Relaxed structures from a DFT study of one Ne atom in organosilicate glass (SiCOH) with CH2 as a quarter of its bridges (modelled as Si32C16O48H32)

They can include metastable forms, forms that only their symmetry keeps from distorting, and reference structures, such as a clean host or a free molecule. Many lattices were held, and may come from another functional. Learned potentials proposed many of the starting structures, and made any amorphous part.

A cell of the film with one added Ne (16 C, 32 H, 1 Ne, 48 O and 32 Si atoms), relaxed in r2SCAN+rVV10:
129
Lattice="11.7516 0.0653 0.281 0.067 12.158 -0.0849 0.2799 -0.0834 11.991" pbc="T T T"
H 5.14 3.315 0.146
O 7.239 6.006 0.165
H 4.81 8.004 0.152
C 4.566 11.647 0.176
H 5.168 0.355 0.339
Si 2.803 6.604 0.542
O 1.997 0.643 0.624
C 4.576 7.089 0.713
Si 8.143 7.22 0.76
C 5.244 4.078 0.931
O 7.262 10.422 0.911
Si 1.703 2.175 1.053
O 0.165 10.876 1.132
O 1.727 7.677 1.157
O 2.678 5.24 1.448
H 6.096 3.776 1.553
O 9.437 6.645 1.55
Si 10.31 11.138 1.563
H 9.381 1.286 1.809
O 0.286 2.216 1.796
H 4.759 7.298 1.772
O 7.176 7.982 1.845
Si 4.235 11.017 1.888
O 2.901 2.705 2.009
Si 3.719 4.115 1.989
O 2.701 10.529 2.009
Si 6.748 9.513 2.154
O 5.159 9.718 2.273
O 9.78 9.85 2.442
Si 1.152 10.73 2.441
C 9.83 0.575 2.515
Si 1.151 7.785 2.677
O 4.581 12.158 2.991
Si 10.04 6.512 3.063
O 11.62 6.876 3.09
O 0.719 9.291 3.087
H 9.069 0.366 3.28
Si 11.33 1.398 3.285
O 4.161 4.438 3.526
O 9.852 4.957 3.521
C 0.762 0.01 3.633
O 7.46 9.895 3.565
O 2.364 7.372 3.666
Si 9.024 9.442 3.823
H 1.706 0.5 3.908
C 9.132 7.639 4.216
H 8.103 7.263 4.3
H 0.42 11.798 4.5
Si 4.628 0.488 4.61
O 4.202 2.057 4.648
H 0.423 2.798 4.588
C 11.119 2.581 4.709
H 4.973 6.806 4.712
Si 4.716 3.57 4.775
O 6.345 3.588 4.805
H 7.075 0.731 4.913
Si 10.149 4.137 4.9
O 9.579 10.34 5.058
Si 2.615 7.083 5.237
H 9.607 7.506 5.198
H 6.544 11.317 5.348
O 3.568 11.876 5.439
C 6.257 0.234 5.45
H 10.858 1.978 5.591
O 1.806 5.706 5.559
C 4.407 6.994 5.636
O 8.771 3.772 5.67
O 10.946 5.207 5.856
H 4.724 7.974 6.016
Si 7.235 3.82 6.182
O 4.257 4.236 6.18
O 1.965 8.248 6.184
H 7.192 6.291 6.396
Si 0.537 5.281 6.471
O 11.161 8.898 6.635
Si 10.119 10.137 6.572
Si 4.862 5.638 6.813
O 2.033 1.438 6.905
C 6.721 5.453 6.928
O 10.922 11.505 6.945
Si 3.166 0.283 7.015
O 0.892 3.821 7.053
Si 6.151 0.857 7.216
Si 0.693 8.278 7.193
H 7.864 9.438 7.264
C 6.946 2.513 7.483
O 4.552 0.893 7.608
Si 0.991 2.378 7.705
C 0.318 6.566 7.785
C 8.746 9.836 7.783
O 2.668 11.237 7.837
H 7.937 2.302 7.915
O 11.265 1.759 7.993
H 7.06 5.499 7.971
O 6.92 11.972 8.192
H 6.373 2.983 8.298
O 4.136 5.845 8.262
Si 10.879 0.243 8.389
H 9.094 9.035 8.45
O 1.024 9.27 8.44
H 11.068 6.579 8.51
H 1.037 6.331 8.581
Ne 5.254 9.122 8.762
Si 8.226 11.277 8.832
Si 1.595 10.714 8.944
O 9.394 0.194 9.028
O 0.324 11.742 9.024
O 1.447 2.529 9.235
O 3.743 3.701 9.792
Si 4.039 5.306 9.791
Si 2.677 2.587 10.258
H 2.573 7.202 10.269
O 7.897 10.79 10.349
O 3.406 1.141 10.363
O 5.51 5.496 10.476
H 8.34 7.986 10.498
H 3.19 9.796 10.463
H 1.759 5.683 10.646
C 2.425 10.579 10.573
C 2.717 6.213 10.732
H 9.967 8.171 11.151
H 1.705 10.206 11.315
Si 3.266 12.053 11.342
C 8.903 8.305 11.387
H 5.387 10.819 11.575
O 2.018 2.988 11.688
Si 8.58 10.119 11.66
Si 5.914 5.612 12.07
O 9.944 10.913 12.062

A cell of the film with one added Ne (16 C, 32 H, 1 Ne, 48 O and 32 Si atoms), relaxed in r2SCAN+rVV10:
129
Lattice="11.7516 0.0653 0.281 0.067 12.158 -0.0849 0.2799 -0.0834 11.991" pbc="T T T"
H 5.139 3.316 0.159
O 7.236 6.006 0.174
H 4.807 8.006 0.164
C 4.558 11.668 0.172
H 5.149 0.385 0.344
Si 2.798 6.607 0.547
O 1.985 0.648 0.62
C 4.572 7.089 0.722
Si 8.141 7.224 0.761
C 5.239 4.081 0.943
O 7.261 10.429 0.908
Si 1.693 2.18 1.053
O 0.162 10.879 1.131
O 1.722 7.68 1.158
O 2.67 5.243 1.453
O 9.438 6.656 1.55
H 6.089 3.78 1.569
Si 10.306 11.137 1.564
H 9.371 1.283 1.811
O 0.274 2.22 1.794
H 4.752 7.297 1.782
O 7.173 7.989 1.844
Si 4.229 11.027 1.881
O 2.891 2.707 2.011
Si 3.709 4.116 1.996
O 2.698 10.532 2
Si 6.746 9.521 2.151
O 5.157 9.73 2.266
O 9.778 9.851 2.445
Si 1.151 10.735 2.438
C 9.824 0.573 2.516
Si 1.149 7.793 2.679
O 4.499 0.009 3.073
Si 10.04 6.517 3.063
O 11.62 6.883 3.098
O 0.717 9.298 3.088
H 9.066 0.362 3.283
Si 11.323 1.4 3.283
O 4.146 4.437 3.534
O 9.853 4.96 3.513
C 0.762 0.017 3.629
O 7.457 9.9 3.563
O 2.368 7.386 3.665
Si 9.019 9.443 3.825
H 1.705 0.512 3.898
C 9.125 7.639 4.217
H 8.096 7.262 4.296
H 0.427 11.805 4.499
Si 4.618 0.49 4.609
H 0.414 2.796 4.591
O 4.185 2.057 4.655
C 11.11 2.581 4.707
H 4.977 6.778 4.711
Si 4.702 3.569 4.782
O 6.331 3.584 4.808
H 7.062 0.751 4.892
Si 10.143 4.139 4.894
O 9.572 10.336 5.065
Si 2.62 7.082 5.233
H 9.598 7.505 5.199
H 6.552 11.326 5.316
C 6.255 0.241 5.433
O 3.566 11.873 5.442
O 1.799 5.71 5.541
H 10.844 1.979 5.588
C 4.411 6.981 5.632
O 8.761 3.776 5.657
O 10.937 5.208 5.854
H 4.735 7.963 6.002
Si 7.229 3.815 6.18
O 4.247 4.231 6.19
O 1.981 8.242 6.195
H 7.189 6.284 6.409
Si 0.535 5.278 6.458
O 11.178 8.89 6.614
Si 10.134 10.128 6.57
Si 4.858 5.632 6.819
O 2.049 1.432 6.934
C 6.717 5.443 6.935
O 10.938 11.497 6.942
Si 3.176 0.27 7.025
O 0.898 3.812 7.019
Si 6.163 0.844 7.204
Si 0.7 8.271 7.19
H 7.908 9.379 7.312
C 6.953 2.502 7.478
O 4.568 0.871 7.612
Si 0.994 2.383 7.703
C 0.324 6.557 7.78
C 8.785 9.819 7.804
O 2.679 11.218 7.839
H 7.946 2.296 7.907
O 11.271 1.757 7.983
H 7.055 5.481 7.979
O 6.944 11.951 8.163
H 6.378 2.967 8.295
O 4.134 5.844 8.268
Si 10.891 0.241 8.383
O 1.013 9.267 8.44
H 11.078 6.567 8.513
H 9.171 9.049 8.487
H 1.049 6.32 8.571
Si 8.244 11.27 8.828
Si 1.599 10.707 8.943
O 9.407 0.191 9.024
O 0.337 11.747 9.021
O 1.429 2.573 9.234
O 3.745 3.701 9.802
Si 4.039 5.306 9.798
O 3.371 1.141 10.347
Si 2.661 2.599 10.257
H 2.577 7.204 10.273
O 7.9 10.798 10.347
O 5.509 5.497 10.485
H 8.328 7.987 10.498
H 3.204 9.801 10.46
H 1.758 5.688 10.647
C 2.426 10.572 10.574
C 2.717 6.215 10.737
H 9.959 8.168 11.144
Ne 11.09 4.764 11.198
H 1.714 10.187 11.316
Si 3.253 12.058 11.337
C 8.896 8.306 11.383
H 5.393 10.851 11.569
O 2.009 2.995 11.69
Si 8.579 10.121 11.658
Si 5.911 5.613 12.08
O 9.946 10.909 12.061

A cell of the film with one added Ne (16 C, 32 H, 1 Ne, 48 O and 32 Si atoms), relaxed in r2SCAN+rVV10:
129
Lattice="11.7516 0.0653 0.281 0.067 12.158 -0.0849 0.2799 -0.0834 11.991" pbc="T T T"
H 5.145 3.319 0.154
O 7.236 6.012 0.166
H 4.803 8.008 0.157
C 4.556 11.668 0.172
H 5.146 0.385 0.343
Si 2.797 6.605 0.543
O 1.98 0.646 0.617
C 4.57 7.091 0.716
Si 8.139 7.227 0.759
C 5.244 4.084 0.937
O 7.258 10.431 0.911
Si 1.697 2.179 1.052
O 0.159 10.881 1.133
O 1.72 7.678 1.154
O 2.673 5.24 1.45
O 9.435 6.655 1.548
H 6.095 3.786 1.563
Si 10.304 11.142 1.568
H 9.365 1.289 1.825
O 0.285 2.225 1.805
H 4.751 7.301 1.775
O 7.171 7.989 1.843
Si 4.228 11.026 1.881
O 2.902 2.703 2.003
Si 3.715 4.115 1.99
O 2.696 10.534 2
Si 6.742 9.52 2.152
O 5.153 9.727 2.264
O 9.775 9.856 2.449
Si 1.149 10.736 2.439
C 9.825 0.578 2.523
Si 1.148 7.791 2.675
O 4.503 0.006 3.073
Si 10.037 6.517 3.061
O 11.617 6.884 3.094
O 0.717 9.297 3.086
H 9.075 0.364 3.296
Si 11.327 1.403 3.288
O 4.149 4.436 3.53
O 9.851 4.959 3.512
C 0.763 0.016 3.633
O 7.452 9.898 3.565
O 2.367 7.382 3.659
Si 9.015 9.443 3.826
H 1.707 0.509 3.9
C 9.122 7.639 4.215
H 8.093 7.261 4.29
H 0.429 11.804 4.504
Si 4.621 0.489 4.608
H 0.416 2.801 4.592
O 4.188 2.056 4.652
C 11.112 2.584 4.711
H 4.976 6.782 4.709
Si 4.704 3.568 4.778
O 6.333 3.584 4.806
H 7.065 0.751 4.894
Si 10.143 4.141 4.893
O 9.565 10.334 5.068
Si 2.618 7.081 5.228
H 9.592 7.503 5.198
H 6.554 11.326 5.319
C 6.257 0.241 5.435
O 3.568 11.873 5.442
O 1.8 5.707 5.538
H 10.848 1.984 5.594
C 4.409 6.983 5.63
O 8.762 3.777 5.658
O 10.937 5.212 5.851
H 4.731 7.964 6.001
Si 7.229 3.817 6.178
O 4.247 4.231 6.185
O 1.976 8.242 6.186
H 7.187 6.286 6.404
Si 0.536 5.278 6.455
O 11.173 8.89 6.617
Si 10.129 10.129 6.573
Si 4.856 5.632 6.816
O 2.048 1.43 6.932
C 6.715 5.446 6.931
O 10.933 11.498 6.942
Si 3.177 0.271 7.024
O 0.893 3.81 7.015
Si 6.163 0.847 7.205
Si 0.699 8.269 7.187
H 7.903 9.381 7.318
C 6.953 2.505 7.477
O 4.568 0.874 7.612
Si 0.994 2.382 7.701
C 0.326 6.556 7.777
C 8.781 9.821 7.809
O 2.682 11.217 7.838
H 7.948 2.298 7.903
O 11.272 1.755 7.987
H 7.054 5.485 7.975
O 6.943 11.956 8.167
H 6.381 2.97 8.296
O 4.131 5.841 8.265
Si 10.891 0.239 8.384
O 1.019 9.263 8.436
H 11.08 6.566 8.51
H 9.167 9.051 8.492
H 1.052 6.32 8.566
Si 8.242 11.273 8.832
Si 1.602 10.703 8.941
O 9.408 0.191 9.027
O 0.339 11.741 9.016
O 1.433 2.577 9.23
O 3.749 3.698 9.802
Si 4.037 5.303 9.795
O 3.368 1.137 10.345
Si 2.662 2.597 10.256
H 2.565 7.195 10.268
O 7.896 10.803 10.351
O 5.508 5.499 10.48
H 8.331 7.994 10.499
H 3.201 9.796 10.465
H 1.756 5.675 10.65
C 2.425 10.569 10.574
C 2.712 6.209 10.734
H 9.96 8.178 11.147
H 1.708 10.188 11.314
Si 3.25 12.056 11.336
Ne 10.954 1.576 11.409
C 8.897 8.313 11.385
H 5.391 10.851 11.569
O 2.01 2.994 11.689
Si 8.576 10.126 11.662
Si 5.911 5.617 12.074
O 9.942 10.916 12.066

A cell of the film with one added Ne (16 C, 32 H, 1 Ne, 48 O and 32 Si atoms), relaxed in r2SCAN+rVV10:
129
Lattice="11.7516 0.0653 0.281 0.067 12.158 -0.0849 0.2799 -0.0834 11.991" pbc="T T T"
H 5.144 3.315 0.159
O 7.236 6.011 0.168
H 4.804 8.005 0.163
C 4.557 11.661 0.183
H 5.148 0.378 0.355
O 1.985 0.645 0.629
Si 2.799 6.602 0.551
C 4.572 7.087 0.721
Si 8.14 7.224 0.765
C 5.245 4.08 0.941
O 7.257 10.426 0.919
Si 1.699 2.177 1.062
O 0.158 10.879 1.141
O 1.722 7.675 1.164
O 2.675 5.239 1.459
H 6.097 3.781 1.566
O 9.433 6.649 1.556
Si 10.303 11.143 1.575
H 9.378 1.292 1.821
O 0.284 2.221 1.81
H 4.754 7.295 1.781
O 7.171 7.984 1.849
Si 4.227 11.02 1.891
O 2.903 2.703 2.015
Si 3.719 4.114 1.998
O 2.694 10.53 2.009
Si 6.741 9.515 2.159
O 5.152 9.72 2.273
Si 1.147 10.732 2.447
C 9.826 0.581 2.527
O 9.773 9.858 2.457
Si 1.148 7.787 2.684
O 4.569 12.157 2.998
Si 10.036 6.515 3.069
O 11.617 6.879 3.099
O 0.715 9.292 3.094
H 9.066 0.373 3.292
Si 11.328 1.402 3.296
O 4.159 4.436 3.536
O 9.848 4.959 3.524
C 0.76 0.012 3.642
O 7.45 9.893 3.572
O 2.364 7.377 3.672
Si 9.014 9.444 3.834
H 1.704 0.501 3.915
C 9.126 7.64 4.224
H 8.098 7.262 4.307
H 0.42 11.798 4.51
Si 4.619 0.487 4.617
H 0.42 2.801 4.601
O 4.193 2.056 4.655
C 11.116 2.584 4.72
H 4.975 6.787 4.718
Si 4.71 3.567 4.785
O 6.339 3.581 4.818
H 7.064 0.74 4.907
Si 10.145 4.141 4.905
O 9.56 10.339 5.075
Si 2.618 7.082 5.242
H 9.602 7.507 5.204
H 6.545 11.319 5.336
C 6.253 0.235 5.447
O 3.561 11.879 5.45
H 10.852 1.984 5.603
O 1.801 5.709 5.56
C 4.409 6.984 5.64
O 8.767 3.775 5.673
O 10.939 5.214 5.861
H 4.731 7.964 6.014
Si 7.233 3.814 6.192
O 4.249 4.23 6.191
O 1.977 8.248 6.194
H 7.189 6.282 6.416
Si 0.532 5.286 6.473
O 11.173 8.899 6.62
Si 10.125 10.134 6.58
Si 4.857 5.63 6.823
O 2.043 1.446 6.931
C 6.715 5.443 6.943
Si 3.169 0.283 7.029
O 0.885 3.823 7.05
O 10.927 11.504 6.951
Si 6.157 0.846 7.216
Si 0.697 8.281 7.193
H 7.9 9.384 7.322
C 6.958 2.498 7.488
O 4.56 0.884 7.618
Si 0.988 2.386 7.714
C 0.318 6.571 7.787
C 8.777 9.824 7.815
O 2.668 11.236 7.848
H 7.954 2.28 7.905
O 11.266 1.759 7.993
H 7.05 5.484 7.988
O 6.931 11.952 8.179
H 6.398 2.964 8.315
O 4.129 5.841 8.271
Si 10.881 0.244 8.393
O 1.014 9.276 8.442
H 11.069 6.59 8.513
H 9.162 9.052 8.497
H 1.038 6.335 8.582
Ne 9.623 4.31 8.729
Si 8.235 11.273 8.84
O 9.396 0.197 9.033
Si 1.592 10.715 8.951
O 0.324 11.748 9.032
O 1.428 2.556 9.247
O 3.74 3.698 9.803
Si 4.034 5.302 9.8
Si 2.662 2.593 10.266
H 2.565 7.196 10.279
O 3.38 1.139 10.36
O 7.895 10.8 10.359
O 5.505 5.494 10.484
H 8.343 7.992 10.504
H 3.198 9.801 10.46
C 2.423 10.574 10.58
H 1.754 5.676 10.658
C 2.711 6.208 10.742
H 9.968 8.179 11.163
H 1.711 10.188 11.322
Si 3.254 12.055 11.347
C 8.902 8.311 11.394
H 5.391 10.844 11.579
O 2.012 2.992 11.699
Si 8.577 10.124 11.669
Si 5.911 5.613 12.078
O 9.939 10.919 12.073

A cell of the film with one added Ne (16 C, 32 H, 1 Ne, 48 O and 32 Si atoms), relaxed in r2SCAN+rVV10:
129
Lattice="11.7516 0.0653 0.281 0.067 12.158 -0.0849 0.2799 -0.0834 11.991" pbc="T T T"
H 4.808 8.028 0.144
H 5.152 3.338 0.153
O 7.241 6.034 0.16
C 4.564 11.663 0.179
H 5.167 0.372 0.341
Si 2.804 6.626 0.542
O 2 0.664 0.631
C 4.577 7.114 0.709
Si 8.146 7.244 0.762
C 5.251 4.105 0.934
O 7.26 10.445 0.918
Si 1.708 2.197 1.058
O 0.163 10.9 1.141
O 1.728 7.697 1.159
O 2.683 5.262 1.449
H 6.104 3.808 1.559
O 9.437 6.666 1.554
Si 10.308 11.164 1.574
H 9.379 1.312 1.824
O 0.291 2.238 1.803
H 4.76 7.328 1.766
O 7.177 8.002 1.848
Si 4.234 11.034 1.891
O 2.908 2.727 2.011
Si 3.725 4.137 1.991
O 2.7 10.548 2.013
Si 6.746 9.533 2.159
O 5.157 9.735 2.277
Si 1.152 10.751 2.448
C 9.831 0.601 2.528
O 9.778 9.876 2.451
Si 1.152 7.806 2.679
O 4.514 0.017 3.079
Si 10.041 6.533 3.066
O 11.621 6.896 3.093
O 0.718 9.311 3.091
H 9.074 0.392 3.297
Si 11.335 1.422 3.293
O 4.164 4.458 3.529
O 9.853 4.979 3.526
C 0.765 0.031 3.641
O 7.457 9.913 3.571
O 2.365 7.393 3.668
Si 9.021 9.463 3.83
H 1.709 0.519 3.917
C 9.132 7.66 4.221
H 8.104 7.283 4.304
H 0.422 11.819 4.508
Si 4.628 0.506 4.613
O 4.201 2.076 4.649
H 0.43 2.827 4.592
C 11.126 2.606 4.716
H 4.972 6.819 4.713
Si 4.717 3.588 4.776
O 6.346 3.604 4.808
H 7.073 0.755 4.914
Si 10.15 4.159 4.906
O 9.569 10.361 5.068
Si 2.615 7.104 5.239
H 9.609 7.527 5.201
H 6.548 11.338 5.347
O 3.568 11.897 5.444
C 6.258 0.255 5.452
H 10.867 2.005 5.6
O 1.803 5.729 5.562
C 4.407 7.01 5.637
O 8.771 3.789 5.672
O 10.943 5.229 5.865
H 4.727 7.99 6.015
Si 7.236 3.838 6.184
O 4.255 4.253 6.182
O 1.966 8.27 6.187
H 7.19 6.309 6.397
Si 0.536 5.304 6.477
O 11.163 8.921 6.634
Si 10.119 10.159 6.579
Si 4.86 5.654 6.815
O 2.037 1.461 6.91
C 6.72 5.471 6.929
O 10.922 11.529 6.948
Si 3.168 0.304 7.02
O 0.894 3.845 7.059
Si 6.154 0.875 7.219
Si 0.694 8.301 7.195
H 7.875 9.44 7.294
C 6.948 2.531 7.487
O 4.555 0.912 7.612
Si 0.993 2.401 7.71
C 0.319 6.59 7.789
C 8.757 9.856 7.8
O 2.67 11.259 7.844
H 7.939 2.323 7.92
O 11.266 1.783 7.994
H 7.06 5.516 7.972
O 6.923 11.989 8.193
H 6.373 3.001 8.3
O 4.135 5.863 8.263
Si 10.879 0.268 8.391
O 1.022 9.294 8.441
H 11.07 6.603 8.516
H 9.121 9.068 8.475
H 1.04 6.356 8.584
Si 8.229 11.302 8.84
Si 1.594 10.738 8.948
O 9.395 0.222 9.032
O 0.323 11.766 9.026
Ne 5.358 9.253 9.12
O 1.445 2.551 9.24
O 3.744 3.72 9.794
Si 4.039 5.324 9.792
Si 2.677 2.607 10.262
H 2.572 7.219 10.269
O 3.404 1.159 10.366
O 7.899 10.821 10.359
O 5.51 5.516 10.476
H 8.352 8.014 10.501
H 3.164 9.804 10.491
H 1.759 5.7 10.649
C 2.412 10.601 10.583
C 2.716 6.231 10.734
H 9.975 8.202 11.163
H 1.678 10.249 11.32
Si 3.265 12.072 11.346
C 8.909 8.334 11.393
H 5.386 10.834 11.579
O 2.02 3.008 11.692
Si 8.581 10.146 11.668
Si 5.917 5.637 12.069
O 9.943 10.942 12.072

A cell of the film with one added Ne (16 C, 32 H, 1 Ne, 48 O and 32 Si atoms), relaxed in r2SCAN+rVV10:
129
Lattice="11.7516 0.0653 0.281 0.067 12.158 -0.0849 0.2799 -0.0834 11.991" pbc="T T T"
H 5.103 3.304 0.139
O 7.22 5.991 0.163
H 4.79 7.988 0.151
C 4.547 11.651 0.168
H 5.136 0.369 0.341
Si 2.783 6.588 0.539
O 1.973 0.632 0.611
C 4.557 7.072 0.71
Si 8.124 7.207 0.753
C 5.219 4.062 0.926
O 7.247 10.412 0.9
Si 1.682 2.164 1.044
O 1.707 7.664 1.147
O 0.148 10.866 1.121
H 6.073 3.748 1.541
O 2.656 5.228 1.452
O 9.42 6.635 1.543
Si 10.293 11.125 1.554
H 9.363 1.273 1.796
O 0.263 2.205 1.784
H 4.739 7.28 1.769
O 7.157 7.971 1.836
Si 4.216 11.01 1.876
O 2.878 2.691 2.005
Si 3.697 4.101 1.989
O 2.684 10.519 1.994
Si 6.731 9.503 2.143
O 5.142 9.71 2.258
O 9.764 9.841 2.438
Si 1.135 10.72 2.43
C 9.811 0.563 2.503
Si 1.134 7.776 2.668
O 4.559 12.147 2.983
Si 10.023 6.502 3.055
O 11.603 6.868 3.086
O 0.702 9.282 3.077
H 9.049 0.355 3.267
Si 11.31 1.387 3.273
O 4.14 4.42 3.526
O 9.834 4.946 3.511
C 0.745 0.001 3.621
O 7.442 9.884 3.555
O 2.353 7.37 3.654
Si 9.005 9.431 3.817
H 1.688 0.493 3.895
C 9.112 7.628 4.208
H 8.084 7.251 4.29
H 0.405 11.788 4.489
Si 4.608 0.474 4.603
O 4.174 2.041 4.647
H 0.404 2.783 4.578
C 11.099 2.567 4.698
H 4.963 6.771 4.702
Si 4.694 3.552 4.775
O 6.322 3.566 4.804
H 7.053 0.733 4.894
Si 10.13 4.124 4.889
O 9.556 10.326 5.056
Si 2.605 7.067 5.222
H 9.588 7.494 5.19
H 6.538 11.31 5.321
C 6.243 0.226 5.433
O 3.554 11.857 5.435
O 1.788 5.692 5.531
H 10.837 1.965 5.58
C 4.396 6.97 5.623
O 8.751 3.757 5.658
O 10.927 5.193 5.847
H 4.716 7.951 5.996
Si 7.218 3.8 6.177
O 4.236 4.218 6.181
O 1.963 8.229 6.18
H 7.176 6.27 6.395
Si 0.524 5.265 6.451
O 11.159 8.879 6.608
Si 10.116 10.117 6.562
Si 4.845 5.619 6.809
O 2.033 1.424 6.912
C 6.704 5.432 6.925
O 10.922 11.484 6.936
Si 3.158 0.261 7.013
O 0.885 3.802 7.023
Si 6.145 0.835 7.204
Si 0.684 8.26 7.18
H 7.884 9.376 7.295
C 6.934 2.493 7.479
O 4.548 0.863 7.605
Si 0.981 2.367 7.694
C 0.31 6.547 7.769
C 8.762 9.81 7.792
O 2.656 11.214 7.831
H 7.923 2.288 7.918
O 11.258 1.742 7.976
H 7.042 5.475 7.969
O 6.921 11.942 8.167
H 6.352 2.96 8.289
O 4.119 5.832 8.258
Si 10.872 0.227 8.377
O 1.002 9.255 8.428
H 11.061 6.558 8.496
H 9.14 9.035 8.473
H 1.031 6.312 8.563
Si 8.224 11.258 8.822
Si 1.581 10.696 8.936
O 9.387 0.181 9.014
O 0.314 11.729 9.018
O 1.421 2.538 9.226
O 3.73 3.684 9.784
Si 4.023 5.289 9.786
Si 2.654 2.578 10.248
O 3.372 1.125 10.344
H 2.552 7.18 10.267
O 7.886 10.779 10.339
H 3.192 9.789 10.443
O 5.493 5.479 10.473
H 8.321 7.972 10.49
H 1.742 5.659 10.644
C 2.414 10.559 10.564
C 2.698 6.192 10.729
Ne 7.328 1.745 10.866
H 9.949 8.153 11.143
H 1.705 10.171 11.306
Si 3.244 12.042 11.331
C 8.885 8.29 11.378
H 5.383 10.835 11.565
O 2.002 2.979 11.68
Si 8.565 10.105 11.651
Si 5.895 5.596 12.067
O 9.929 10.899 12.052

A cell of the film with one added Ne (16 C, 32 H, 1 Ne, 48 O and 32 Si atoms), relaxed in r2SCAN+rVV10:
129
Lattice="12.08 0.0068 0.0927 0.0092 11.5785 -0.2185 0.0942 -0.2168 11.8765" pbc="T T T"
O 8.808 7.131 0.038
O 8.527 0.617 0.192
H 10.281 3.942 0.348
O 2.382 2.032 0.386
H 1.285 9.533 0.397
C 6.635 5.424 0.464
Si 8.493 5.628 0.659
O 11.205 7.991 0.719
H 3.864 6.682 0.756
Si 3.258 0.82 1.021
Si 1.514 3.267 0.988
O 4.727 1.344 1.392
C 1.461 9.309 1.447
H 2.49 8.942 1.538
Si 11.4 1.448 1.681
O 7.147 2.216 1.73
Si 8.265 1.017 1.754
O 1.079 6.525 1.834
C 4.01 6.453 1.823
Si 0.264 7.953 1.811
O 0.317 2.692 1.911
O 2.422 4.208 1.897
H 6.854 10.66 1.902
Si 5.546 5.385 1.983
O 11.99 0.052 2.263
O 5.177 3.824 2.317
H 4.236 7.408 2.317
O 2.55 0.269 2.373
Si 5.653 2.28 2.377
Si 2.408 5.741 2.398
C 9.107 5.777 2.43
H 9.674 6.715 2.426
Si 1.28 10.863 2.399
C 9.791 1.765 2.48
H 9.618 2.847 2.498
C 7.599 11.173 2.532
H 9.84 4.997 2.675
H 8.395 10.44 2.724
O 6.369 6.001 3.266
H 9.889 1.455 3.53
H 10.687 8.902 3.471
C 11.577 8.264 3.577
Si 7.893 5.848 3.829
O 2.279 5.603 4.016
H 11.253 7.322 4.04
O 1.168 10.547 3.993
C 5.664 1.584 4.09
H 4.81 10.186 4.149
Si 6.744 0.066 4.355
H 4.638 1.361 4.413
O 8.039 4.406 4.616
O 2.103 8.165 4.575
Si 0.736 9.094 4.606
H 6.231 9.267 4.594
H 7.933 8.18 4.675
H 6.024 2.38 4.756
C 5.716 10.218 4.778
C 8.181 7.197 5.09
Si 2.207 6.664 5.208
H 9.268 7.226 5.281
O 7.96 0.368 5.451
O 0.879 6.456 6.123
O 3.508 6.493 6.131
H 0.547 1.83 6.247
Si 8.341 4.123 6.179
H 0.803 3.567 6.445
O 9.953 4.005 6.424
C 0.165 9.227 6.356
H 11.232 9.653 6.489
Si 5.076 10.22 6.504
O 7.666 2.714 6.613
Si 8.345 1.243 6.751
Si 7.471 6.898 6.794
O 4.057 8.977 6.774
O 9.952 1.451 6.927
C 0.418 2.668 6.945
O 5.877 7.12 6.942
H 0.834 9.917 6.89
O 4.255 0.032 6.979
O 7.702 5.302 7.061
Si 4.33 7.426 7.157
Si 0.253 7.559 7.162
Si 10.692 2.865 7.343
O 10.882 6.988 7.633
Ne 4.883 4.079 7.667
H 8.552 8.9 7.681
O 6.214 10.128 7.689
O 7.843 0.561 8.109
C 8.293 7.921 8.1
O 2.885 1.814 8.265
O 1.232 7.67 8.445
Si 3.854 0.546 8.478
Si 1.396 2.412 8.49
O 3.816 7.129 8.673
Si 6.787 11.255 8.732
Si 9.758 7.1 8.8
O 10.354 3.215 8.916
H 7.557 8.103 8.891
H 10.599 10.374 9.023
O 3.019 10.915 8.959
O 1.661 3.883 9.129
H 9.952 0.43 9.204
H 5.776 1.842 9.325
O 9.287 5.62 9.272
C 5.401 0.819 9.471
O 0.577 1.428 9.495
Si 2.435 7.416 9.484
C 10.376 11.244 9.655
O 7.623 10.526 9.929
Si 10.203 4.473 9.957
O 10.468 7.888 10.044
O 11.653 5.22 10.109
Si 1.105 4.819 10.314
O 2.042 6.147 10.426
O 2.639 8.743 10.395
Si 2.502 10.359 10.377
H 5.178 0.711 10.538
Si 11.919 0.371 10.57
O 0.945 10.769 10.592
Si 8.994 10.79 10.811
H 8.856 3.17 11.54
C 9.52 4.042 11.613
Si 10.039 8.013 11.606
O 3.418 10.994 11.568
O 1.06 3.953 11.662
H 6.422 6.051 11.707
O 9.388 9.499 11.742
H 6.521 4.3 11.758
O 11.497 1.139 11.935
